Relaxed structures: Pnma NaMgF3(001) on P21/c La2Si2O7(011)

2 cells of NaMgF3(001) on 1 of La2Si2O7(011), with [100] along [100]; the film is strained by +4.5% and −0.4% in the plane and −1.3% along its normal. The learned potential PET-MAD placed the film on the substrate, for up to three pairs of terminations. DFT then relaxed up to 6 Å on each side of the interface, with the rest of the substrate held and the rest of the film rigid, and the same atoms of each slab alone.

The interface (84 F, 24 La, 28 Mg, 28 Na, 84 O and 24 Si atoms), relaxed in r2SCAN+rVV10:
272
Lattice="5.4243 0 0 -0.0936 15.7818 0 0 0 53.76" pbc="T T F"
La 4.159 8.813 7.074
La 4.361 2.788 7.28
O 2.598 10.458 7.291
O 1.254 2.454 7.507
O 0.51 7.665 7.733
O -0.059 10.707 7.651
O 4.003 0.796 7.893
La 3.93 12.674 8.283
Si 1.398 10.665 8.384
O 2.923 4.249 8.478
O 0.158 4.462 8.55
O 3.037 7.548 8.598
Si 1.486 3.535 8.683
Si 1.482 7.847 9.024
O 5.3 14.545 8.958
O 1.75 12.05 9.116
Si 4.056 15.571 9.14
O 2.789 14.564 9.274
O 1.398 9.43 9.454
La 4.201 5.778 9.925
O 1.453 2.929 10.225
O 0.997 6.945 10.258
O 4.534 12.316 10.37
O 4.272 0.711 10.488
La 1.281 13.653 10.864
O 3.96 10.018 11.445
Si 1.524 3.777 11.612
O 2.748 4.847 11.611
O 3.736 7.356 11.697
Si 4.138 11.605 11.758
O 0.158 4.639 11.892
Si 4.211 0.273 12.039
Si 3.972 8.756 12.434
O 2.79 12.223 12.423
O -0.082 15.005 12.389
O 2.753 15.262 12.465
La 1.401 6.818 12.589
O -0.044 11.924 12.754
O 1.871 2.879 12.903
O 4.497 1.539 12.994
O 5.337 8.669 13.33
O 2.748 8.839 13.537
La 4.075 3.812 13.729
La 1.358 0.878 13.888
La 4.066 13.662 14.162
La 1.349 10.728 14.321
O 2.677 5.701 14.512
O 0.087 5.87 14.72
O 3.553 11.661 15.146
O 0.927 13.001 15.055
O 0.044 2.616 15.296
La 4.023 7.722 15.46
O 2.634 2.317 15.626
Si 1.452 5.784 15.615
O 2.578 15.059 15.584
O -0.011 15.317 15.661
Si 1.214 14.267 16.009
O 5.299 9.881 16.117
Si 1.278 2.92 16.308
O 1.738 7.153 16.415
Si 3.943 10.743 16.411
O 2.71 9.691 16.521
O 1.448 4.509 16.617
La 4.108 0.986 17.101
O 0.888 2.108 17.643
O 1.217 13.835 17.572
O 4.537 7.585 17.686
O 4.113 11.64 17.757
La 1.317 8.707 18.229
O 3.976 5.184 18.713
O 2.715 0.002 18.809
O 3.686 2.54 18.914
Si 1.388 14.732 18.918
Si 4.147 6.773 19.021
O 0.031 15.594 19.212
Si 4.117 11.208 19.32
Si 3.973 3.909 19.714
O 2.79 7.377 19.703
O 5.342 10.158 19.669
O 2.753 10.415 19.745
La 1.401 1.971 19.869
O 5.38 7.077 20.034
O 1.778 13.814 20.183
O 4.404 12.474 20.274
O 5.337 3.823 20.61
O 2.748 3.993 20.817
La 3.982 14.747 21.009
La 1.264 11.813 21.168
La 4.066 8.816 21.442
La 1.349 5.881 21.601
O 2.677 0.854 21.792
O 0.087 1.024 22
O 0.927 8.154 22.335
O 3.553 6.814 22.426
O -0.049 13.551 22.576
La 4.023 2.875 22.74
O 2.594 13.38 22.669
Si 1.447 0.92 22.858
O 2.578 10.213 22.864
O -0.033 10.434 22.963
Si 1.209 9.428 23.304
O 1.684 2.353 23.54
O 5.276 5.09 23.458
Si 1.262 13.868 23.489
O 2.665 4.853 23.674
Si 3.894 5.909 23.726
O 1.366 15.457 23.882
La 3.834 11.911 24.359
O 1.266 12.927 24.766
O 1.316 9.036 24.915
O 4.386 2.863 25.139
O 3.903 6.654 25.211
La 1.289 3.806 25.315
O 4.244 13.69 25.84
O 5.263 10.924 26.119
O 4.412 0.525 26.249
Si 1.232 10.129 26.223
O 2.445 11.175 26.245
O 2.253 2.028 26.518
Si 3.856 2.099 26.461
O 0.161 5.281 26.712
Si 4.113 5.861 26.738
O 2.822 4.929 26.849
La 1.584 7.162 26.777
Si 3.705 14.859 26.784
O 2.117 14.917 26.899
La 0.804 12.925 27.021
O 1.329 9.182 27.523
O 3.97 7.037 27.84
La 0.879 0.8 27.888
O 4.557 2.521 27.853
O 4.469 14.649 28.213
F 1.213 6.76 29.054
F 0.914 11.615 29.108
F 1.409 2.749 29.236
F 1.291 14.714 29.455
Na 2.315 4.849 29.676
Na 2.013 8.935 29.732
Mg 4.83 7.035 29.779
F 5.025 9.029 29.848
Mg 4.952 2.991 29.875
F 4.685 4.947 30.024
F 5.13 0.954 30.066
Mg 4.937 10.903 30.233
Na 2.357 12.915 30.248
Mg 4.878 14.745 30.215
F 4.595 12.843 30.586
Na 1.935 1.056 30.808
F 3.244 7.297 30.932
F 3.104 10.679 30.91
F 3.386 2.734 31.084
F 3.23 15.114 31.189
F 0.467 7.104 31.583
F 0.58 2.844 31.691
F 0.465 10.628 31.845
F 0.468 15.095 31.9
F 2.139 5.01 32.14
F 2.006 12.854 32.385
Na 5.097 5.047 32.492
Na 4.711 1.168 32.602
Mg 2.179 6.946 32.574
Na 4.698 8.731 32.585
Mg 2.254 3.138 32.693
Mg 2.195 10.863 32.713
Mg 2.177 14.801 32.807
Na 5.182 12.853 32.87
F 2.358 8.911 33.042
F 2.388 1.071 33.062
F 3.896 3.407 33.713
F 3.834 6.622 33.678
F 3.829 11.254 33.714
F 3.808 14.439 33.773
F 1.139 6.606 34.24
F 1.203 3.375 34.317
F 1.155 11.248 34.349
F 1.142 14.49 34.402
F 5.139 1.04 34.85
F 5.092 8.931 34.85
Na 2.528 4.987 35.231
Na 2.481 12.878 35.231
Mg 4.965 3.013 35.319
Mg 4.941 6.958 35.319
Mg 4.918 10.904 35.319
Mg 4.894 14.849 35.319
Na 1.976 1.038 35.405
Na 1.929 8.929 35.405
F 4.79 4.986 35.786
F 4.743 12.877 35.786
F 3.343 2.625 36.34
F 3.317 7.345 36.341
F 3.296 10.516 36.34
F 3.271 15.236 36.341
F 0.631 2.625 36.896
F 0.605 7.345 36.897
F 0.584 10.516 36.896
F 0.558 15.236 36.897
F 2.077 4.986 37.451
F 2.03 12.877 37.451
Na 4.689 1.038 37.831
Na 4.642 8.929 37.831
Mg 2.253 3.013 37.918
Mg 2.229 6.959 37.919
Mg 2.207 10.904 37.918
Mg 2.182 14.85 37.919
Na 5.241 4.987 38.005
Na 5.194 12.878 38.005
F 2.428 1.04 38.386
F 2.381 8.931 38.386
F 3.875 3.401 38.941
F 3.853 6.571 38.94
F 3.828 11.292 38.941
F 3.807 14.462 38.94
F 1.162 3.398 39.495
F 1.142 6.574 39.497
F 1.115 11.289 39.495
F 1.095 14.465 39.497
F 5.139 1.04 40.05
F 5.092 8.931 40.05
Na 2.528 4.987 40.431
Na 2.481 12.878 40.431
Mg 4.965 3.013 40.518
Mg 4.941 6.958 40.518
Mg 4.918 10.904 40.518
Mg 4.894 14.849 40.518
Na 1.976 1.038 40.605
Na 1.929 8.929 40.605
F 4.79 4.986 40.986
F 4.743 12.877 40.986
F 3.343 2.625 41.54
F 3.317 7.345 41.541
F 3.296 10.516 41.54
F 3.271 15.236 41.541
F 0.653 2.643 42.112
F 0.627 7.324 42.115
F 0.606 10.534 42.112
F 0.58 15.215 42.115
F 2.097 4.985 42.731
F 2.05 12.876 42.731
Na 4.742 1.038 43.059
Na 4.695 8.929 43.059
Mg 2.276 3.007 43.159
Na 5.247 4.989 43.178
Mg 2.253 6.962 43.159
Mg 2.229 10.898 43.159
Na 5.201 12.88 43.178
Mg 2.206 14.853 43.159
F 2.457 1.04 43.612
F 2.41 8.931 43.612
F 4.002 3.298 44.029
F 3.981 6.676 44.028
F 3.955 11.189 44.029
F 3.934 14.567 44.028
F 1.256 3.292 44.836
F 1.236 6.682 44.839
F 1.209 11.183 44.836
F 1.189 14.573 44.839
F 5.28 1.036 45.598
F 5.233 8.927 45.598
Mg 4.928 3.042 45.675
Mg 4.906 6.92 45.678
Mg 4.881 10.933 45.675
Mg 4.859 14.811 45.678
Na 2.327 1.02 45.905
Na 2.28 8.911 45.905
Na 2.486 4.974 46.067
F 5.041 4.982 46.101
Na 2.439 12.865 46.067
F 4.995 12.873 46.101
F 3.345 2.865 46.686
F 3.327 7.085 46.696
F 3.298 10.756 46.686
F 3.28 14.976 46.696

The strained slab of Pnma NaMgF3(001) alone (84 F, 28 Mg and 28 Na atoms), relaxed in r2SCAN+rVV10:
140
Lattice="5.4243 0 0 -0.0936 15.7818 0 0 0 30.72" pbc="T T F"
F 1.191 3.157 6.599
F 1.181 6.843 6.606
F 1.159 11.029 6.608
F 1.12 14.718 6.594
Na 2.047 1.045 7.212
F 4.925 1.037 7.194
Na 2.066 8.934 7.202
F 4.83 8.928 7.155
Na 2.215 4.998 7.375
Na 2.167 12.885 7.374
Mg 5.03 2.981 7.598
Mg 5.011 6.999 7.593
Mg 4.989 10.859 7.594
Mg 4.958 14.877 7.595
F 4.687 4.989 7.685
F 4.641 12.867 7.683
F 3.282 2.737 8.446
F 3.209 15.11 8.446
F 3.266 7.228 8.46
F 3.247 10.62 8.461
F 0.529 2.725 9.253
F 0.506 7.248 9.252
F 0.486 10.601 9.25
F 0.457 15.12 9.252
F 2.059 4.983 9.67
F 2.013 12.869 9.67
Na 4.709 1.029 10.095
Mg 2.257 3.015 10.122
Mg 2.233 6.951 10.125
Na 4.655 8.923 10.101
Mg 2.21 10.902 10.125
Mg 2.187 14.837 10.122
Na 5.216 4.988 10.209
Na 5.168 12.872 10.204
F 2.447 1.035 10.541
F 2.401 8.926 10.555
F 3.889 3.385 11.158
F 3.865 6.577 11.162
F 3.841 11.276 11.161
F 3.82 14.469 11.158
F 1.209 3.377 11.759
F 1.184 6.581 11.758
F 1.16 11.271 11.758
F 1.141 14.476 11.759
F 5.161 1.035 12.292
F 5.114 8.926 12.292
Na 2.55 4.982 12.673
Na 2.503 12.873 12.673
Na 1.998 1.033 12.847
Mg 4.987 3.008 12.76
Mg 4.963 6.953 12.76
Na 1.951 8.924 12.847
Mg 4.94 10.899 12.76
Mg 4.916 14.844 12.76
F 4.812 4.981 13.228
F 4.765 12.872 13.228
F 3.365 2.62 13.782
F 3.339 7.34 13.782
F 3.318 10.511 13.782
F 3.292 15.231 13.782
F 0.652 2.62 14.337
F 0.627 7.34 14.339
F 0.606 10.511 14.337
F 0.58 15.231 14.339
F 2.099 4.981 14.892
F 2.052 12.872 14.892
Na 4.71 1.033 15.273
Na 4.664 8.924 15.273
Mg 2.275 3.008 15.359
Na 5.262 4.982 15.447
Mg 2.251 6.954 15.361
Mg 2.228 10.899 15.359
Na 5.216 12.873 15.447
Mg 2.204 14.845 15.361
F 2.45 1.035 15.828
F 2.403 8.926 15.828
F 3.896 3.396 16.383
F 3.875 6.566 16.382
F 3.849 11.287 16.383
F 3.828 14.457 16.382
F 1.184 3.393 16.937
F 1.163 6.569 16.939
F 1.137 11.284 16.937
F 1.117 14.46 16.939
F 5.161 1.035 17.491
F 5.114 8.926 17.491
Na 2.55 4.982 17.873
Na 2.503 12.873 17.873
Na 1.998 1.033 18.047
Mg 4.987 3.008 17.96
Mg 4.963 6.953 17.96
Na 1.951 8.924 18.047
Mg 4.94 10.899 17.96
Mg 4.916 14.844 17.96
F 4.812 4.981 18.428
F 4.765 12.872 18.428
F 3.365 2.62 18.982
F 3.339 7.34 18.982
F 3.318 10.511 18.982
F 3.292 15.231 18.982
F 0.675 2.638 19.554
F 0.649 7.319 19.556
F 0.628 10.529 19.554
F 0.602 15.21 19.556
F 2.118 4.98 20.173
F 2.072 12.871 20.173
Na 4.763 1.034 20.501
Na 4.716 8.924 20.501
Mg 2.298 3.002 20.601
Na 5.269 4.984 20.619
Mg 2.274 6.957 20.601
Mg 2.251 10.893 20.601
Na 5.222 12.875 20.619
Mg 2.228 14.848 20.601
F 2.478 1.035 21.054
F 2.431 8.926 21.054
F 4.023 3.293 21.471
F 4.002 6.671 21.47
F 3.976 11.184 21.471
F 3.955 14.562 21.47
F 1.277 3.287 22.277
F 1.258 6.677 22.281
F 1.23 11.178 22.277
F 1.211 14.568 22.281
F 5.301 1.031 23.039
F 5.254 8.922 23.039
Mg 4.95 3.037 23.117
Mg 4.927 6.915 23.119
Mg 4.903 10.928 23.117
Mg 4.88 14.806 23.119
Na 2.348 1.015 23.346
Na 2.301 8.906 23.346
Na 2.507 4.969 23.508
F 5.063 4.977 23.542
Na 2.461 12.86 23.508
F 5.016 12.868 23.542
F 3.366 2.86 24.127
F 3.349 7.08 24.137
F 3.32 10.751 24.127
F 3.302 14.971 24.137
